Relaxed structures from a DFT study of these cases:
- a 2-atom Ru cluster on bare TiN(100)
- a single Ru adatom on bare TiN(100)
- a 3-atom Ru cluster on bare TiN(100)
- a 4-atom Ru cluster on bare TiN(100)
- a 5-atom Ru cluster on bare TiN(100)
- a 6-atom Ru cluster on bare TiN(100)

They can include metastable forms and reference structures, such as a clean host or a free molecule. Learned potentials proposed many of the starting structures, and made any amorphous part.

A slab (N52Ru4Ti52, net moment 2 μB), relaxed in RPBE with the first 52 atoms held:
108
Lattice="10.77 0 0 0 10.77 0 0 0 24.9" pbc="T T F"
N 0 0 2
Ti 2.071 0.414 2
N 4.142 0.828 2
Ti 6.214 1.243 2
N 8.285 1.657 2
Ti 10.356 2.071 2
N 1.657 2.485 2
Ti 3.728 2.9 2
N 5.799 3.314 2
Ti 7.87 3.728 2
N 9.942 4.142 2
Ti 1.243 4.556 2
N 3.314 4.971 2
Ti 5.385 5.385 2
N 7.456 5.799 2
Ti 9.527 6.214 2
N 0.828 6.628 2
Ti 2.9 7.042 2
N 4.971 7.456 2
Ti 7.042 7.87 2
N 9.113 8.285 2
Ti 0.414 8.699 2
N 2.485 9.113 2
Ti 4.556 9.527 2
N 6.628 9.942 2
Ti 8.699 10.356 2
Ti 0 0 4.112
N 2.071 0.414 4.112
Ti 4.142 0.828 4.112
N 6.214 1.243 4.112
Ti 8.285 1.657 4.112
N 10.356 2.071 4.112
Ti 1.657 2.485 4.112
N 3.728 2.9 4.112
Ti 5.799 3.314 4.112
N 7.87 3.728 4.112
Ti 9.942 4.142 4.112
N 1.243 4.556 4.112
Ti 3.314 4.971 4.112
N 5.385 5.385 4.112
Ti 7.456 5.799 4.112
N 9.527 6.214 4.112
Ti 0.828 6.628 4.112
N 2.9 7.042 4.112
Ti 4.971 7.456 4.112
N 7.042 7.87 4.112
Ti 9.113 8.285 4.112
N 0.414 8.699 4.112
Ti 2.485 9.113 4.112
N 4.556 9.527 4.112
Ti 6.628 9.942 4.112
N 8.699 10.356 4.112
N 0.002 -0.001 6.274
Ti 2.073 0.418 6.267
N 4.14 0.823 6.3
Ti 6.215 1.236 6.286
N 8.29 1.654 6.3
Ti 10.357 2.076 6.265
N 1.656 2.485 6.299
Ti 3.721 2.899 6.286
N 5.799 3.314 6.277
Ti 7.878 3.729 6.286
N 9.943 4.143 6.299
Ti 1.242 4.552 6.265
N 3.308 4.973 6.3
Ti 5.384 5.392 6.286
N 7.459 5.805 6.3
Ti 9.526 6.209 6.267
N 0.827 6.629 6.273
Ti 2.904 7.04 6.267
N 4.971 7.457 6.299
Ti 7.037 7.872 6.265
N 9.114 8.286 6.273
Ti 0.414 8.699 6.252
N 2.484 9.111 6.273
Ti 4.561 9.526 6.265
N 6.628 9.94 6.299
Ti 8.695 10.357 6.267
Ti 0.806 6.638 8.301
Ti 9.123 8.307 8.301
Ti 2.475 9.091 8.301
Ti 0.022 10.76 8.301
Ti 4.081 0.739 8.374
N 6.22 1.212 8.378
Ti 8.374 1.595 8.374
Ti 1.632 2.48 8.362
N 3.698 2.894 8.378
Ti 5.799 3.314 8.362
N 7.901 3.734 8.378
Ti 9.967 4.148 8.362
Ti 3.224 5.032 8.374
N 5.379 5.415 8.378
Ti 7.518 5.889 8.374
Ti 4.965 7.481 8.362
Ti 6.633 9.916 8.362
N 2.062 0.394 8.472
N 10.367 2.057 8.481
N 1.232 4.571 8.481
N 9.536 6.234 8.472
N 2.88 7.051 8.472
N 7.056 7.881 8.481
N 0.414 8.699 8.464
N 4.542 9.516 8.481
N 8.719 10.347 8.472
Ru 6.135 1.631 10.337
Ru 4.116 2.978 10.337
Ru 7.483 3.65 10.338
Ru 5.463 4.997 10.338

A slab (N52Ru4Ti52, net moment 1.1 μB), relaxed in PBEsol with the first 52 atoms held:
108
Lattice="10.77 0 0 0 10.77 0 0 0 24.9" pbc="T T F"
N 0 0 2
Ti 2.071 0.414 2
N 4.142 0.828 2
Ti 6.214 1.243 2
N 8.285 1.657 2
Ti 10.356 2.071 2
N 1.657 2.485 2
Ti 3.728 2.9 2
N 5.799 3.314 2
Ti 7.87 3.728 2
N 9.942 4.142 2
Ti 1.243 4.556 2
N 3.314 4.971 2
Ti 5.385 5.385 2
N 7.456 5.799 2
Ti 9.527 6.214 2
N 0.828 6.628 2
Ti 2.9 7.042 2
N 4.971 7.456 2
Ti 7.042 7.87 2
N 9.113 8.285 2
Ti 0.414 8.699 2
N 2.485 9.113 2
Ti 4.556 9.527 2
N 6.628 9.942 2
Ti 8.699 10.356 2
Ti 0 0 4.112
N 2.071 0.414 4.112
Ti 4.142 0.828 4.112
N 6.214 1.243 4.112
Ti 8.285 1.657 4.112
N 10.356 2.071 4.112
Ti 1.657 2.485 4.112
N 3.728 2.9 4.112
Ti 5.799 3.314 4.112
N 7.87 3.728 4.112
Ti 9.942 4.142 4.112
N 1.243 4.556 4.112
Ti 3.314 4.971 4.112
N 5.385 5.385 4.112
Ti 7.456 5.799 4.112
N 9.527 6.214 4.112
Ti 0.828 6.628 4.112
N 2.9 7.042 4.112
Ti 4.971 7.456 4.112
N 7.042 7.87 4.112
Ti 9.113 8.285 4.112
N 0.414 8.699 4.112
Ti 2.485 9.113 4.112
N 4.556 9.527 4.112
Ti 6.628 9.942 4.112
N 8.699 10.356 4.112
N 0.001 -0.001 6.217
Ti 2.072 0.419 6.201
N 4.138 0.821 6.239
Ti 6.215 1.231 6.225
N 8.292 1.653 6.239
Ti 10.357 2.077 6.199
N 1.653 2.485 6.239
Ti 3.717 2.898 6.225
N 5.799 3.314 6.203
Ti 7.882 3.73 6.225
N 9.945 4.143 6.238
Ti 1.242 4.55 6.199
N 3.307 4.975 6.239
Ti 5.383 5.396 6.225
N 7.46 5.807 6.239
Ti 9.527 6.208 6.201
N 0.827 6.629 6.216
Ti 2.905 7.041 6.201
N 4.97 7.46 6.239
Ti 7.036 7.871 6.199
N 9.114 8.286 6.217
Ti 0.414 8.699 6.188
N 2.485 9.112 6.217
Ti 4.563 9.527 6.199
N 6.629 9.938 6.238
Ti 8.694 10.356 6.201
Ti 5.799 3.314 8.228
Ti 0.807 6.638 8.198
Ti 9.123 8.306 8.198
Ti 2.475 9.092 8.199
Ti 0.021 10.76 8.199
Ti 4.079 0.735 8.263
N 6.22 1.208 8.263
Ti 8.378 1.593 8.264
Ti 1.628 2.479 8.253
N 3.693 2.893 8.263
N 7.905 3.735 8.263
Ti 9.97 4.149 8.253
Ti 3.221 5.034 8.264
N 5.378 5.42 8.263
Ti 7.52 5.892 8.264
Ti 4.964 7.485 8.253
N 0.414 8.699 8.342
Ti 6.634 9.913 8.253
N 2.062 0.392 8.353
N 10.367 2.055 8.361
N 1.231 4.573 8.361
N 9.536 6.235 8.353
N 2.878 7.051 8.352
N 7.058 7.882 8.361
N 4.54 9.516 8.361
N 8.721 10.347 8.353
Ru 6.132 1.658 10.162
Ru 4.143 2.981 10.162
Ru 7.456 3.646 10.162
Ru 5.467 4.97 10.162

A slab (N52Ru4Ti52, net moment 2.9 μB), relaxed in RPBE with the first 52 atoms held:
108
Lattice="10.77 0 0 0 10.77 0 0 0 24.9" pbc="T T F"
N 0 0 2
Ti 2.071 0.414 2
N 4.142 0.828 2
Ti 6.214 1.243 2
N 8.285 1.657 2
Ti 10.356 2.071 2
N 1.657 2.485 2
Ti 3.728 2.9 2
N 5.799 3.314 2
Ti 7.87 3.728 2
N 9.942 4.142 2
Ti 1.243 4.556 2
N 3.314 4.971 2
Ti 5.385 5.385 2
N 7.456 5.799 2
Ti 9.527 6.214 2
N 0.828 6.628 2
Ti 2.9 7.042 2
N 4.971 7.456 2
Ti 7.042 7.87 2
N 9.113 8.285 2
Ti 0.414 8.699 2
N 2.485 9.113 2
Ti 4.556 9.527 2
N 6.628 9.942 2
Ti 8.699 10.356 2
Ti 0 0 4.112
N 2.071 0.414 4.112
Ti 4.142 0.828 4.112
N 6.214 1.243 4.112
Ti 8.285 1.657 4.112
N 10.356 2.071 4.112
Ti 1.657 2.485 4.112
N 3.728 2.9 4.112
Ti 5.799 3.314 4.112
N 7.87 3.728 4.112
Ti 9.942 4.142 4.112
N 1.243 4.556 4.112
Ti 3.314 4.971 4.112
N 5.385 5.385 4.112
Ti 7.456 5.799 4.112
N 9.527 6.214 4.112
Ti 0.828 6.628 4.112
N 2.9 7.042 4.112
Ti 4.971 7.456 4.112
N 7.042 7.87 4.112
Ti 9.113 8.285 4.112
N 0.414 8.699 4.112
Ti 2.485 9.113 4.112
N 4.556 9.527 4.112
Ti 6.628 9.942 4.112
N 8.699 10.356 4.112
Ti 6.217 1.247 6.248
Ti 1.244 4.553 6.243
Ti 9.527 6.214 6.243
N 10.767 0.002 6.275
Ti 2.064 0.415 6.265
N 4.139 0.828 6.277
N 8.285 1.655 6.304
Ti 10.351 2.072 6.269
N 1.656 2.485 6.277
Ti 3.728 2.909 6.259
N 5.796 3.309 6.318
Ti 7.864 3.734 6.325
N 9.945 4.141 6.31
N 3.312 4.971 6.307
Ti 5.397 5.387 6.333
N 7.466 5.801 6.296
N 0.833 6.629 6.277
Ti 2.909 7.036 6.254
N 4.968 7.46 6.317
Ti 7.037 7.862 6.324
N 9.115 8.286 6.31
Ti 0.414 8.703 6.256
N 2.484 9.113 6.271
Ti 4.558 9.523 6.255
N 6.626 9.943 6.304
Ti 8.697 10.35 6.261
Ti 0.003 0.002 8.303
Ti 4.121 0.817 8.296
Ti 1.654 2.475 8.303
N 7.887 3.69 8.329
N 5.352 5.379 8.312
Ti 0.836 6.635 8.297
N 7.042 7.912 8.329
Ti 2.467 9.122 8.295
Ti 8.298 1.631 8.369
Ti 9.984 4.143 8.393
Ti 3.272 4.963 8.387
N 9.577 6.224 8.386
Ti 9.152 8.295 8.39
Ti 6.619 9.968 8.369
N 2.063 0.414 8.47
N 6.193 1.227 8.461
N 10.37 2.057 8.462
N 3.713 2.878 8.463
Ti 5.751 3.254 8.458
N 1.239 4.554 8.488
Ti 7.544 5.817 8.477
N 2.884 7.057 8.46
Ti 4.905 7.496 8.457
N 0.415 8.701 8.483
N 4.528 9.539 8.454
N 8.707 10.367 8.468
Ru 7.756 3.992 10.286
Ru 5.573 5.42 10.277
Ru 7.031 7.58 10.285
Ru 7.435 5.794 11.881

A slab (N52Ru4Ti52, net moment 2.2 μB), relaxed in PBEsol with the first 52 atoms held:
108
Lattice="10.77 0 0 0 10.77 0 0 0 24.9" pbc="T T F"
N 0 0 2
Ti 2.071 0.414 2
N 4.142 0.828 2
Ti 6.214 1.243 2
N 8.285 1.657 2
Ti 10.356 2.071 2
N 1.657 2.485 2
Ti 3.728 2.9 2
N 5.799 3.314 2
Ti 7.87 3.728 2
N 9.942 4.142 2
Ti 1.243 4.556 2
N 3.314 4.971 2
Ti 5.385 5.385 2
N 7.456 5.799 2
Ti 9.527 6.214 2
N 0.828 6.628 2
Ti 2.9 7.042 2
N 4.971 7.456 2
Ti 7.042 7.87 2
N 9.113 8.285 2
Ti 0.414 8.699 2
N 2.485 9.113 2
Ti 4.556 9.527 2
N 6.628 9.942 2
Ti 8.699 10.356 2
Ti 0 0 4.112
N 2.071 0.414 4.112
Ti 4.142 0.828 4.112
N 6.214 1.243 4.112
Ti 8.285 1.657 4.112
N 10.356 2.071 4.112
Ti 1.657 2.485 4.112
N 3.728 2.9 4.112
Ti 5.799 3.314 4.112
N 7.87 3.728 4.112
Ti 9.942 4.142 4.112
N 1.243 4.556 4.112
Ti 3.314 4.971 4.112
N 5.385 5.385 4.112
Ti 7.456 5.799 4.112
N 9.527 6.214 4.112
Ti 0.828 6.628 4.112
N 2.9 7.042 4.112
Ti 4.971 7.456 4.112
N 7.042 7.87 4.112
Ti 9.113 8.285 4.112
N 0.414 8.699 4.112
Ti 2.485 9.113 4.112
N 4.556 9.527 4.112
Ti 6.628 9.942 4.112
N 8.699 10.356 4.112
N 10.767 0.002 6.218
Ti 2.063 0.416 6.197
N 4.139 0.828 6.219
Ti 6.219 1.248 6.191
N 8.285 1.653 6.243
Ti 10.347 2.073 6.205
N 1.655 2.484 6.219
Ti 3.728 2.91 6.196
N 9.947 4.141 6.246
Ti 1.244 4.554 6.186
N 3.311 4.97 6.244
N 7.466 5.801 6.233
Ti 9.528 6.214 6.184
N 0.832 6.629 6.219
Ti 2.908 7.035 6.194
N 9.118 8.286 6.246
Ti 0.413 8.702 6.193
N 2.484 9.113 6.215
Ti 4.561 9.521 6.195
N 6.626 9.944 6.242
Ti 8.695 10.349 6.201
N 5.793 3.309 6.254
Ti 7.864 3.732 6.254
Ti 5.396 5.388 6.27
N 4.966 7.46 6.254
Ti 7.038 7.863 6.254
Ti 10.769 0.004 8.199
Ti 4.122 0.815 8.194
Ti 1.654 2.473 8.199
N 7.892 3.69 8.222
N 5.346 5.378 8.222
Ti 0.833 6.636 8.197
N 7.048 7.913 8.222
Ti 2.466 9.121 8.193
N 2.062 0.414 8.347
N 6.19 1.224 8.342
Ti 8.298 1.634 8.262
N 10.372 2.055 8.344
N 3.712 2.878 8.347
Ti 5.743 3.25 8.33
Ti 9.986 4.147 8.271
Ti 3.268 4.962 8.267
Ti 7.551 5.818 8.335
N 9.578 6.224 8.292
N 2.882 7.057 8.346
Ti 4.897 7.496 8.33
Ti 9.155 8.293 8.269
N 4.524 9.538 8.335
Ti 6.621 9.967 8.262
N 1.238 4.553 8.364
N 0.414 8.703 8.358
N 8.71 10.371 8.35
Ru 7.71 3.972 10.118
Ru 5.619 5.431 10.137
Ru 6.979 7.584 10.118
Ru 7.51 5.81 11.611

A slab (N52Ru5Ti52, net moment 1.7 μB), relaxed in r2SCAN+rVV10 with the first 52 atoms held:
109
Lattice="10.77 0 0 0 10.77 0 0 0 24.9" pbc="T T F"
N 0 0 2
Ti 2.071 0.414 2
N 4.142 0.828 2
Ti 6.214 1.243 2
N 8.285 1.657 2
Ti 10.356 2.071 2
N 1.657 2.485 2
Ti 3.728 2.9 2
N 5.799 3.314 2
Ti 7.87 3.728 2
N 9.942 4.142 2
Ti 1.243 4.556 2
N 3.314 4.971 2
Ti 5.385 5.385 2
N 7.456 5.799 2
Ti 9.527 6.214 2
N 0.828 6.628 2
Ti 2.9 7.042 2
N 4.971 7.456 2
Ti 7.042 7.87 2
N 9.113 8.285 2
Ti 0.414 8.699 2
N 2.485 9.113 2
Ti 4.556 9.527 2
N 6.628 9.942 2
Ti 8.699 10.356 2
Ti 0 0 4.112
N 2.071 0.414 4.112
Ti 4.142 0.828 4.112
N 6.214 1.243 4.112
Ti 8.285 1.657 4.112
N 10.356 2.071 4.112
Ti 1.657 2.485 4.112
N 3.728 2.9 4.112
Ti 5.799 3.314 4.112
N 7.87 3.728 4.112
Ti 9.942 4.142 4.112
N 1.243 4.556 4.112
Ti 3.314 4.971 4.112
N 5.385 5.385 4.112
Ti 7.456 5.799 4.112
N 9.527 6.214 4.112
Ti 0.828 6.628 4.112
N 2.9 7.042 4.112
Ti 4.971 7.456 4.112
N 7.042 7.87 4.112
Ti 9.113 8.285 4.112
N 0.414 8.699 4.112
Ti 2.485 9.113 4.112
N 4.556 9.527 4.112
Ti 6.628 9.942 4.112
N 8.699 10.356 4.112
Ti 2.073 0.403 6.238
Ti 6.213 1.245 6.218
Ti 10.35 2.074 6.239
N 1.656 2.481 6.223
Ti 3.734 2.9 6.224
Ti 7.87 3.72 6.217
Ti 1.25 4.571 6.215
Ti 5.382 5.385 6.211
N 7.455 5.801 6.241
Ti 9.532 6.209 6.204
N 4.974 7.457 6.248
Ti 7.038 7.874 6.211
N 9.11 8.285 6.235
Ti 0.428 8.69 6.212
Ti 4.549 9.522 6.225
N 6.629 9.943 6.235
Ti 8.7 10.365 6.221
N 4.149 0.824 6.259
N 8.283 1.657 6.255
N 5.803 3.313 6.258
N 9.934 4.142 6.253
N 3.32 4.979 6.267
N 0.824 6.633 6.269
Ti 2.89 7.035 6.26
N 2.487 9.109 6.271
N 10.768 10.764 6.261
N 1.202 4.545 8.248
Ti 7.442 5.802 8.235
Ti 9.083 8.272 8.23
Ti 6.653 9.943 8.237
N 2.078 0.379 8.294
Ti 4.23 0.771 8.304
Ti 8.256 1.656 8.282
N 10.327 2.063 8.309
Ti 1.657 2.481 8.277
N 3.766 2.908 8.278
Ti 5.83 3.318 8.293
Ti 9.858 4.185 8.293
N 2.954 7.088 8.323
Ti 5.024 7.489 8.257
Ti 2.487 9.119 8.337
Ti 10.704 10.695 8.296
N 6.227 1.227 8.39
N 7.859 3.741 8.395
Ti 3.392 5.016 8.383
N 5.408 5.395 8.357
N 9.512 6.222 8.377
Ti 0.783 6.663 8.403
N 7.05 7.87 8.392
N 0.379 8.703 8.352
N 4.58 9.528 8.382
N 8.693 10.343 8.39
Ru 1.984 0.814 10.244
Ru 0.014 2.229 10.24
Ru 3.381 2.763 10.229
Ru 1.478 4.223 10.186
Ru 2.432 6.538 10.154

A slab (N52Ru5Ti52, net moment 0.9 μB), relaxed in r2SCAN+rVV10 with the first 52 atoms held:
109
Lattice="10.77 0 0 0 10.77 0 0 0 24.9" pbc="T T F"
N 0 0 2
Ti 2.071 0.414 2
N 4.142 0.828 2
Ti 6.214 1.243 2
N 8.285 1.657 2
Ti 10.356 2.071 2
N 1.657 2.485 2
Ti 3.728 2.9 2
N 5.799 3.314 2
Ti 7.87 3.728 2
N 9.942 4.142 2
Ti 1.243 4.556 2
N 3.314 4.971 2
Ti 5.385 5.385 2
N 7.456 5.799 2
Ti 9.527 6.214 2
N 0.828 6.628 2
Ti 2.9 7.042 2
N 4.971 7.456 2
Ti 7.042 7.87 2
N 9.113 8.285 2
Ti 0.414 8.699 2
N 2.485 9.113 2
Ti 4.556 9.527 2
N 6.628 9.942 2
Ti 8.699 10.356 2
Ti 0 0 4.112
N 2.071 0.414 4.112
Ti 4.142 0.828 4.112
N 6.214 1.243 4.112
Ti 8.285 1.657 4.112
N 10.356 2.071 4.112
Ti 1.657 2.485 4.112
N 3.728 2.9 4.112
Ti 5.799 3.314 4.112
N 7.87 3.728 4.112
Ti 9.942 4.142 4.112
N 1.243 4.556 4.112
Ti 3.314 4.971 4.112
N 5.385 5.385 4.112
Ti 7.456 5.799 4.112
N 9.527 6.214 4.112
Ti 0.828 6.628 4.112
N 2.9 7.042 4.112
Ti 4.971 7.456 4.112
N 7.042 7.87 4.112
Ti 9.113 8.285 4.112
N 0.414 8.699 4.112
Ti 2.485 9.113 4.112
N 4.556 9.527 4.112
Ti 6.628 9.942 4.112
N 8.699 10.356 4.112
Ti 2.066 0.41 6.208
N 4.142 0.829 6.24
Ti 6.214 1.243 6.223
N 8.285 1.656 6.24
Ti 10.361 2.076 6.208
Ti 3.722 2.902 6.214
N 5.8 3.314 6.24
Ti 7.873 3.736 6.215
Ti 5.381 5.391 6.207
N 0.828 6.628 6.23
Ti 7.046 7.865 6.207
Ti 4.555 9.519 6.215
N 6.627 9.941 6.24
Ti 8.705 10.353 6.215
N 10.769 0.004 6.27
N 1.658 2.481 6.269
N 9.937 4.136 6.274
Ti 1.243 4.557 6.259
N 3.32 4.966 6.274
N 7.452 5.798 6.269
Ti 9.527 6.214 6.258
Ti 2.899 7.042 6.26
N 4.975 7.458 6.27
N 9.107 8.289 6.274
Ti 0.414 8.698 6.259
N 2.49 9.119 6.274
Ti 4.154 0.838 8.233
Ti 8.274 1.647 8.234
Ti 5.81 3.303 8.234
N 1.253 4.512 8.23
N 9.485 6.205 8.23
N 2.944 7.051 8.226
N 0.405 8.743 8.23
Ti 6.617 9.952 8.234
Ti 10.765 0.016 8.321
Ti 1.663 2.469 8.32
Ti 7.436 5.793 8.322
Ti 0.831 6.628 8.348
Ti 4.987 7.462 8.326
N 2.086 0.428 8.375
N 6.214 1.243 8.383
N 10.341 2.057 8.376
N 3.75 2.892 8.37
N 7.865 3.707 8.372
Ti 9.907 4.093 8.381
Ti 3.364 4.935 8.381
N 5.397 5.37 8.378
N 7.03 7.885 8.377
Ti 9.064 8.32 8.381
Ti 2.52 9.163 8.382
N 4.562 9.549 8.371
N 8.677 10.363 8.372
Ru 1.196 4.852 10.19
Ru 9.827 6.267 10.19
Ru 2.606 6.991 10.186
Ru 0.473 8.407 10.19
Ru 0.833 6.629 11.886

A slab (N52Ru5Ti52, net moment 1.1 μB), relaxed in RPBE with the first 52 atoms held:
109
Lattice="10.77 0 0 0 10.77 0 0 0 24.9" pbc="T T F"
N 0 0 2
Ti 2.071 0.414 2
N 4.142 0.828 2
Ti 6.214 1.243 2
N 8.285 1.657 2
Ti 10.356 2.071 2
N 1.657 2.485 2
Ti 3.728 2.9 2
N 5.799 3.314 2
Ti 7.87 3.728 2
N 9.942 4.142 2
Ti 1.243 4.556 2
N 3.314 4.971 2
Ti 5.385 5.385 2
N 7.456 5.799 2
Ti 9.527 6.214 2
N 0.828 6.628 2
Ti 2.9 7.042 2
N 4.971 7.456 2
Ti 7.042 7.87 2
N 9.113 8.285 2
Ti 0.414 8.699 2
N 2.485 9.113 2
Ti 4.556 9.527 2
N 6.628 9.942 2
Ti 8.699 10.356 2
Ti 0 0 4.112
N 2.071 0.414 4.112
Ti 4.142 0.828 4.112
N 6.214 1.243 4.112
Ti 8.285 1.657 4.112
N 10.356 2.071 4.112
Ti 1.657 2.485 4.112
N 3.728 2.9 4.112
Ti 5.799 3.314 4.112
N 7.87 3.728 4.112
Ti 9.942 4.142 4.112
N 1.243 4.556 4.112
Ti 3.314 4.971 4.112
N 5.385 5.385 4.112
Ti 7.456 5.799 4.112
N 9.527 6.214 4.112
Ti 0.828 6.628 4.112
N 2.9 7.042 4.112
Ti 4.971 7.456 4.112
N 7.042 7.87 4.112
Ti 9.113 8.285 4.112
N 0.414 8.699 4.112
Ti 2.485 9.113 4.112
N 4.556 9.527 4.112
Ti 6.628 9.942 4.112
N 8.699 10.356 4.112
Ti 9.533 6.21 6.241
Ti 2.073 0.403 6.287
N 4.148 0.825 6.301
Ti 6.213 1.244 6.26
N 8.283 1.657 6.291
Ti 10.351 2.076 6.282
N 1.656 2.479 6.273
Ti 3.732 2.9 6.267
N 5.802 3.313 6.293
Ti 7.872 3.722 6.261
N 9.936 4.143 6.293
Ti 1.249 4.569 6.255
N 3.32 4.977 6.312
Ti 5.381 5.385 6.253
N 7.455 5.801 6.274
N 0.825 6.633 6.313
Ti 2.891 7.035 6.306
N 4.972 7.456 6.285
Ti 7.038 7.874 6.254
N 9.11 8.286 6.27
Ti 0.427 8.691 6.255
N 2.487 9.108 6.313
Ti 4.548 9.523 6.271
N 6.628 9.942 6.271
Ti 8.7 10.364 6.262
N 10.768 10.765 6.303
Ti 8.251 1.655 8.347
N 1.211 4.548 8.33
Ti 7.444 5.803 8.296
Ti 5.027 7.485 8.321
Ti 9.084 8.274 8.292
Ti 6.651 9.941 8.3
N 2.078 0.377 8.376
Ti 4.229 0.774 8.377
N 10.325 2.065 8.394
Ti 1.653 2.47 8.366
N 3.767 2.905 8.367
Ti 5.837 3.319 8.351
Ti 9.859 4.188 8.366
N 5.413 5.395 8.442
N 2.951 7.079 8.417
N 0.378 8.703 8.439
Ti 2.487 9.112 8.415
Ti 10.703 10.697 8.366
N 6.225 1.228 8.48
N 7.86 3.743 8.485
Ti 3.394 5.01 8.46
N 9.511 6.226 8.459
Ti 0.782 6.664 8.479
N 7.051 7.871 8.48
N 4.582 9.524 8.469
N 8.69 10.344 8.476
Ru 1.983 0.822 10.325
Ru 10.739 2.252 10.349
Ru 3.382 2.812 10.344
Ru 1.434 4.271 10.299
Ru 2.459 6.576 10.291

A slab (N52Ru5Ti52), relaxed in PBEsol with the first 52 atoms held:
109
Lattice="10.77 0 0 0 10.77 0 0 0 24.9" pbc="T T F"
N 0 0 2
Ti 2.071 0.414 2
N 4.142 0.828 2
Ti 6.214 1.243 2
N 8.285 1.657 2
Ti 10.356 2.071 2
N 1.657 2.485 2
Ti 3.728 2.9 2
N 5.799 3.314 2
Ti 7.87 3.728 2
N 9.942 4.142 2
Ti 1.243 4.556 2
N 3.314 4.971 2
Ti 5.385 5.385 2
N 7.456 5.799 2
Ti 9.527 6.214 2
N 0.828 6.628 2
Ti 2.9 7.042 2
N 4.971 7.456 2
Ti 7.042 7.87 2
N 9.113 8.285 2
Ti 0.414 8.699 2
N 2.485 9.113 2
Ti 4.556 9.527 2
N 6.628 9.942 2
Ti 8.699 10.356 2
Ti 0 0 4.112
N 2.071 0.414 4.112
Ti 4.142 0.828 4.112
N 6.214 1.243 4.112
Ti 8.285 1.657 4.112
N 10.356 2.071 4.112
Ti 1.657 2.485 4.112
N 3.728 2.9 4.112
Ti 5.799 3.314 4.112
N 7.87 3.728 4.112
Ti 9.942 4.142 4.112
N 1.243 4.556 4.112
Ti 3.314 4.971 4.112
N 5.385 5.385 4.112
Ti 7.456 5.799 4.112
N 9.527 6.214 4.112
Ti 0.828 6.628 4.112
N 2.9 7.042 4.112
Ti 4.971 7.456 4.112
N 7.042 7.87 4.112
Ti 9.113 8.285 4.112
N 0.414 8.699 4.112
Ti 2.485 9.113 4.112
N 4.556 9.527 4.112
Ti 6.628 9.942 4.112
N 8.699 10.356 4.112
Ti 2.074 0.398 6.231
N 4.149 0.822 6.24
Ti 6.214 1.244 6.197
N 8.281 1.657 6.233
Ti 10.347 2.074 6.224
N 1.656 2.477 6.201
Ti 3.736 2.9 6.212
N 5.805 3.313 6.233
Ti 7.872 3.72 6.197
N 9.933 4.144 6.232
Ti 1.247 4.574 6.2
N 3.322 4.978 6.246
Ti 5.385 5.385 6.189
N 7.454 5.801 6.217
Ti 9.53 6.21 6.182
N 0.823 6.634 6.25
Ti 2.892 7.036 6.248
N 4.974 7.457 6.228
Ti 7.037 7.875 6.19
N 9.11 8.287 6.214
Ti 0.43 8.691 6.196
Ti 4.546 9.522 6.207
N 6.628 9.943 6.216
Ti 8.699 10.366 6.199
N 10.767 10.763 6.243
N 2.488 9.107 6.253
Ti 8.25 1.655 8.242
Ti 1.654 2.468 8.233
Ti 5.84 3.32 8.243
N 1.203 4.543 8.217
Ti 7.442 5.803 8.195
Ti 5.027 7.486 8.219
Ti 9.084 8.276 8.192
Ti 6.651 9.942 8.2
N 2.08 0.369 8.269
Ti 4.234 0.771 8.266
N 10.323 2.068 8.284
N 3.773 2.907 8.254
Ti 9.851 4.191 8.255
Ti 3.407 5.012 8.328
N 5.416 5.396 8.328
N 9.509 6.227 8.339
Ti 0.772 6.667 8.344
N 2.954 7.079 8.307
N 0.374 8.701 8.33
Ti 2.489 9.108 8.301
Ti 10.702 10.691 8.258
N 6.226 1.226 8.361
N 7.859 3.744 8.363
N 7.051 7.872 8.356
N 4.585 9.525 8.352
N 8.691 10.344 8.357
Ru 1.97 0.882 10.146
Ru 1.417 4.272 10.136
Ru 2.453 6.53 10.118
Ru 10.761 2.28 10.181
Ru 3.338 2.849 10.165
